Relaxed structures from a DFT study of W(CO)3 adsorbed on W(110)

They can include metastable forms and reference structures, such as a clean host or a free molecule. Learned potentials proposed many of the starting structures, and made any amorphous part.

A slab (C3O3W65), relaxed in rev-vdW-DF2 with the first 32 atoms held:
71
Lattice="10.9878 0 0 -3.6626 10.3594 0 0 0 25" pbc="T T F"
W 0 0 6
W 2.747 0 6
W 5.494 0 6
W 8.241 0 6
W -0.916 2.59 6
W 1.831 2.59 6
W 4.578 2.59 6
W 7.325 2.59 6
W -1.831 5.18 6
W 0.916 5.18 6
W 3.663 5.18 6
W 6.41 5.18 6
W -2.747 7.769 6
W 0 7.769 6
W 2.747 7.769 6
W 5.494 7.769 6
W 0.916 1.295 8.243
W 3.663 1.295 8.243
W 6.41 1.295 8.243
W 9.156 1.295 8.243
W 0 3.885 8.243
W 2.747 3.885 8.243
W 5.494 3.885 8.243
W 8.241 3.885 8.243
W -0.916 6.475 8.243
W 1.831 6.475 8.243
W 4.578 6.475 8.243
W 7.325 6.475 8.243
W -1.831 9.064 8.243
W 0.916 9.064 8.243
W 3.663 9.064 8.243
W 6.41 9.064 8.243
W 2.763 0.002 10.494
W 5.502 0.043 10.466
W 1.832 2.589 10.526
W 4.578 2.606 10.473
W 7.325 2.589 10.491
W 10.074 2.572 10.472
W 9.152 5.135 10.467
W 0.899 5.177 10.499
W 3.649 5.187 10.497
W 6.399 5.183 10.491
W 0.001 7.767 10.469
W 2.753 7.777 10.48
W 5.494 7.769 10.493
W 8.236 7.759 10.486
W -3.651 10.353 10.491
W 4.589 10.356 10.489
W 6.418 1.306 12.624
W 9.175 1.302 12.645
W 5.476 3.876 12.648
W 8.238 3.879 12.623
W 1.014 9.095 12.619
W 0.878 1.299 12.651
W 2.787 3.875 12.654
W -1.009 6.452 12.651
W 1.839 6.465 12.724
W 4.563 6.477 12.665
W 7.294 6.476 12.66
W -1.84 9.056 12.71
W 3.688 9.061 12.656
W 6.426 9.062 12.659
W 3.659 1.262 12.832
W 0.004 3.914 12.844
C 0.391 5.707 14.318
C -0.333 9.796 14.284
W -0.018 7.741 14.586
O 3.241 0.686 14.749
O 0.379 4.439 14.761
C -0.934 7.935 16.441
O -1.49 8.076 17.439

A slab (C3O3W65), relaxed in rev-vdW-DF2 with the first 32 atoms held:
71
Lattice="10.9878 0 0 -3.6626 10.3594 0 0 0 25" pbc="T T F"
W 0 0 6
W 2.747 0 6
W 5.494 0 6
W 8.241 0 6
W -0.916 2.59 6
W 1.831 2.59 6
W 4.578 2.59 6
W 7.325 2.59 6
W -1.831 5.18 6
W 0.916 5.18 6
W 3.663 5.18 6
W 6.41 5.18 6
W -2.747 7.769 6
W 0 7.769 6
W 2.747 7.769 6
W 5.494 7.769 6
W 0.916 1.295 8.243
W 3.663 1.295 8.243
W 6.41 1.295 8.243
W 9.156 1.295 8.243
W 0 3.885 8.243
W 2.747 3.885 8.243
W 5.494 3.885 8.243
W 8.241 3.885 8.243
W -0.916 6.475 8.243
W 1.831 6.475 8.243
W 4.578 6.475 8.243
W 7.325 6.475 8.243
W -1.831 9.064 8.243
W 0.916 9.064 8.243
W 3.663 9.064 8.243
W 6.41 9.064 8.243
W 2.756 0.002 10.534
W 5.474 0.029 10.498
W 8.234 -0.001 10.492
W 1.823 2.578 10.492
W 4.564 2.598 10.509
W 7.307 2.584 10.475
W 10.038 2.56 10.461
W 0.916 5.18 10.462
W 3.675 5.203 10.465
W 6.431 5.164 10.505
W 9.162 5.16 10.5
W -2.723 7.756 10.505
W 0.025 7.785 10.481
W 2.745 7.818 10.468
W 5.505 7.768 10.482
W 7.318 10.345 10.464
W 6.371 1.314 12.649
W 9.145 1.286 12.616
W 0 3.775 12.621
W 1.888 6.49 12.629
W 4.598 6.487 12.639
W -1.877 9.044 12.641
W 3.668 9.083 12.612
W 6.417 9.083 12.649
W 0.9 1.285 12.741
W 5.502 3.896 12.657
W 2.814 3.951 12.68
W 7.288 6.527 12.653
W 3.661 1.289 12.752
W 8.259 3.885 12.824
W -0.944 6.489 12.774
W 0.88 9.051 12.861
C 1.522 3.189 14.227
C -1.232 4.88 14.168
O 2.012 1.9 14.424
C 0.768 7.278 14.361
W 0.822 5.157 14.573
O 8.728 4.263 14.778
O 0.835 8.494 14.854

A slab (C3O3W65), relaxed in rev-vdW-DF2 with the first 32 atoms held:
71
Lattice="10.9878 0 0 -3.6626 10.3594 0 0 0 25" pbc="T T F"
W 0 0 6
W 2.747 0 6
W 5.494 0 6
W 8.241 0 6
W -0.916 2.59 6
W 1.831 2.59 6
W 4.578 2.59 6
W 7.325 2.59 6
W -1.831 5.18 6
W 0.916 5.18 6
W 3.663 5.18 6
W 6.41 5.18 6
W -2.747 7.769 6
W 0 7.769 6
W 2.747 7.769 6
W 5.494 7.769 6
W 0.916 1.295 8.243
W 3.663 1.295 8.243
W 6.41 1.295 8.243
W 9.156 1.295 8.243
W 0 3.885 8.243
W 2.747 3.885 8.243
W 5.494 3.885 8.243
W 8.241 3.885 8.243
W -0.916 6.475 8.243
W 1.831 6.475 8.243
W 4.578 6.475 8.243
W 7.325 6.475 8.243
W -1.831 9.064 8.243
W 0.916 9.064 8.243
W 3.663 9.064 8.243
W 6.41 9.064 8.243
W 0.013 0.003 10.5
W 2.763 0.009 10.499
W 5.509 0.037 10.463
W -0.903 2.566 10.485
W 1.823 2.593 10.533
W 4.586 2.604 10.47
W 7.332 2.589 10.492
W 9.154 5.133 10.465
W 0.902 5.179 10.501
W 3.649 5.189 10.493
W 6.4 5.181 10.489
W 0 7.778 10.475
W 2.743 7.784 10.493
W 5.489 7.769 10.488
W 8.227 7.756 10.468
W 4.589 10.357 10.493
W 6.418 1.296 12.634
W 2.794 3.912 12.639
W 5.485 3.871 12.644
W 8.243 3.868 12.619
W -1.003 6.457 12.618
W 7.293 6.468 12.645
W 0.907 1.303 12.732
W 3.693 1.289 12.733
W 9.198 1.294 12.654
W 1.834 6.497 12.726
W 4.56 6.477 12.664
W -1.893 9.011 12.667
W 0.998 9.119 12.693
W 3.693 9.065 12.659
W 6.403 9.053 12.66
W 0.037 3.903 12.86
C 0.283 5.749 14.279
C -0.579 9.784 14.258
O 2.513 0.683 14.374
W -0.019 7.822 14.61
O 0.319 4.513 14.786
C 1.094 7.371 16.293
O 1.747 7.073 17.194

A slab (C3O3W65), relaxed in rev-vdW-DF2 with the first 32 atoms held:
71
Lattice="10.9878 0 0 -3.6626 10.3594 0 0 0 25" pbc="T T F"
W 0 0 6
W 2.747 0 6
W 5.494 0 6
W 8.241 0 6
W -0.916 2.59 6
W 1.831 2.59 6
W 4.578 2.59 6
W 7.325 2.59 6
W -1.831 5.18 6
W 0.916 5.18 6
W 3.663 5.18 6
W 6.41 5.18 6
W -2.747 7.769 6
W 0 7.769 6
W 2.747 7.769 6
W 5.494 7.769 6
W 0.916 1.295 8.243
W 3.663 1.295 8.243
W 6.41 1.295 8.243
W 9.156 1.295 8.243
W 0 3.885 8.243
W 2.747 3.885 8.243
W 5.494 3.885 8.243
W 8.241 3.885 8.243
W -0.916 6.475 8.243
W 1.831 6.475 8.243
W 4.578 6.475 8.243
W 7.325 6.475 8.243
W -1.831 9.064 8.243
W 0.916 9.064 8.243
W 3.663 9.064 8.243
W 6.41 9.064 8.243
W 5.47 0.018 10.512
W 8.207 0.016 10.496
W 1.838 2.59 10.481
W 4.584 2.612 10.489
W 7.307 2.6 10.518
W 10.066 2.568 10.475
W -1.802 5.17 10.509
W 0.942 5.182 10.502
W 3.694 5.222 10.453
W 6.435 5.202 10.467
W -2.733 7.738 10.491
W -0.007 7.758 10.53
W 2.755 7.789 10.469
W 5.494 7.782 10.487
W -0.958 10.323 10.458
W 7.312 10.312 10.466
W 0.82 1.251 12.641
W 8.282 3.895 12.644
W 4.602 6.499 12.624
W 7.361 6.468 12.637
W 0.955 9.05 12.639
W 6.382 9.054 12.611
W 3.597 1.189 12.673
W 9.099 1.311 12.654
W -0.002 3.796 12.704
W 2.859 4.011 12.678
W 5.511 3.951 12.709
W -0.911 6.468 12.738
W 3.628 9.087 12.653
W 6.404 1.308 12.774
W 1.865 6.479 12.751
W -1.818 9.042 12.847
C 4.079 2.737 14.009
C 1.319 4.531 14.228
C 2.02 0.448 14.334
O 5.435 2.714 14.397
O 0.771 5.798 14.423
W 2.017 2.532 14.56
O -1.719 9.58 14.823

A slab (C3O3W65), relaxed in rev-vdW-DF2 with the first 32 atoms held:
71
Lattice="10.9878 0 0 -3.6626 10.3594 0 0 0 25" pbc="T T F"
W 0 0 6
W 2.747 0 6
W 5.494 0 6
W 8.241 0 6
W -0.916 2.59 6
W 1.831 2.59 6
W 4.578 2.59 6
W 7.325 2.59 6
W -1.831 5.18 6
W 0.916 5.18 6
W 3.663 5.18 6
W 6.41 5.18 6
W -2.747 7.769 6
W 0 7.769 6
W 2.747 7.769 6
W 5.494 7.769 6
W 0.916 1.295 8.243
W 3.663 1.295 8.243
W 6.41 1.295 8.243
W 9.156 1.295 8.243
W 0 3.885 8.243
W 2.747 3.885 8.243
W 5.494 3.885 8.243
W 8.241 3.885 8.243
W -0.916 6.475 8.243
W 1.831 6.475 8.243
W 4.578 6.475 8.243
W 7.325 6.475 8.243
W -1.831 9.064 8.243
W 0.916 9.064 8.243
W 3.663 9.064 8.243
W 6.41 9.064 8.243
W -0.003 0.012 10.464
W 2.746 0.003 10.493
W 1.82 2.594 10.481
W 4.577 2.55 10.472
W 7.3 2.575 10.476
W 10.052 2.598 10.504
W -1.83 5.196 10.493
W 0.9 5.196 10.508
W 3.66 5.162 10.476
W 6.409 5.177 10.457
W -2.723 7.804 10.467
W 0.018 7.775 10.47
W 2.763 7.754 10.505
W 5.505 7.775 10.5
W 1.838 10.34 10.483
W 4.575 10.355 10.524
W 0.9 1.281 12.648
W 3.644 1.285 12.614
W 9.193 1.279 12.647
W 2.736 3.888 12.648
W 5.442 3.876 12.639
W 7.348 6.537 12.601
W -1.824 9.073 12.609
W 0.928 9.055 12.641
W 0.043 3.83 12.655
W 1.845 6.471 12.659
W 4.552 6.481 12.747
W 3.618 9.076 12.668
W 6.408 1.322 12.837
W 8.286 3.846 12.752
W -0.923 6.474 12.807
W 6.393 9.042 12.852
C 8.596 5.446 14.161
C 5.953 7.205 14.279
C 6.548 3.05 14.382
W 6.55 5.173 14.566
O -1.365 6.064 14.765
O 6.051 8.472 14.759
O 6.516 1.832 14.85
